Relaxed surfaces of CTa2Pt2 (P-3m1)

Miller indices refer to the conventional cell with roughly a = 3.1 Å, c = 8.6 Å. A slab's termination, or an adsorbate's site, needn't be the most stable one. Unless it was free, the lattice is the bulk crystal's, which may come from another functional.

A (0001) slab (1 C, 2 Pt and 2 Ta atoms), relaxed in r2SCAN:
5
Lattice="3.0779 0 0 -1.539 2.6656 0 0 0 21.5346" pbc="T T F"
Pt 0 1.777 7.501
Ta 1.539 0.889 9.516
C 0 0 10.767
Ta 0 1.777 12.019
Pt 1.539 0.889 14.033

A (0001) slab with F added as an adsorbate (4 C, 1 F, 8 Pt and 8 Ta atoms), relaxed in r2SCAN with the first 12 atoms held:
21
Lattice="6.1558 0 0 -3.0779 5.3311 0 0 0 21.5346" pbc="T T F"
Pt 0 1.777 6.251
Pt 3.078 1.777 6.251
Pt -1.539 4.443 6.251
Pt 1.539 4.443 6.251
Ta 1.539 0.889 8.266
Ta 4.617 0.889 8.266
Ta 0 3.554 8.266
Ta 3.078 3.554 8.266
C 0 0 9.517
C 3.078 0 9.517
C -1.539 2.666 9.517
C 1.539 2.666 9.517
Ta 0.011 1.77 10.767
Ta 3.067 1.77 10.767
Ta 1.539 4.443 10.763
Ta -1.539 4.456 10.767
Pt 1.539 0.889 12.799
Pt 4.617 0.897 12.789
Pt -0.008 3.55 12.789
Pt 3.085 3.55 12.789
F 1.539 0.889 14.791

A (0001) slab with F added as an adsorbate (4 C, 1 F, 8 Pt and 8 Ta atoms), relaxed in r2SCAN with the first 12 atoms held:
21
Lattice="6.1558 0 0 -3.0779 5.3311 0 0 0 21.5346" pbc="T T F"
Pt 0 1.777 6.251
Pt 3.078 1.777 6.251
Pt -1.539 4.443 6.251
Pt 1.539 4.443 6.251
Ta 1.539 0.889 8.266
Ta 4.617 0.889 8.266
Ta 0 3.554 8.266
Ta 3.078 3.554 8.266
C 0 0 9.517
C 3.078 0 9.517
C -1.539 2.666 9.517
C 1.539 2.666 9.517
Ta 3.078 1.783 10.749
Ta -1.544 4.439 10.749
Ta 1.544 4.439 10.749
Ta 0.001 1.777 10.814
Pt 1.597 0.854 12.786
Pt 4.563 0.857 12.786
Pt -0.001 3.622 12.786
Pt 3.077 3.554 12.773
F -0.015 5.323 14.473

A (0001) slab with F added as an adsorbate (4 C, 1 F, 8 Pt and 8 Ta atoms), relaxed in r2SCAN with the first 12 atoms held:
21
Lattice="6.1558 0 0 -3.0779 5.3311 0 0 0 21.5346" pbc="T T F"
Pt 0 1.777 6.251
Pt 3.078 1.777 6.251
Pt -1.539 4.443 6.251
Pt 1.539 4.443 6.251
Ta 1.539 0.889 8.266
Ta 4.617 0.889 8.266
Ta 0 3.554 8.266
Ta 3.078 3.554 8.266
C 0 0 9.517
C 3.078 0 9.517
C -1.539 2.666 9.517
C 1.539 2.666 9.517
Ta 0 1.777 10.727
Ta 3.078 1.76 10.78
Ta -1.524 4.451 10.78
Ta 1.524 4.451 10.78
Pt 1.47 0.928 12.779
Pt 4.686 0.928 12.779
Pt 0 3.474 12.779
Pt 3.078 3.554 12.787
F 0 1.777 14.49
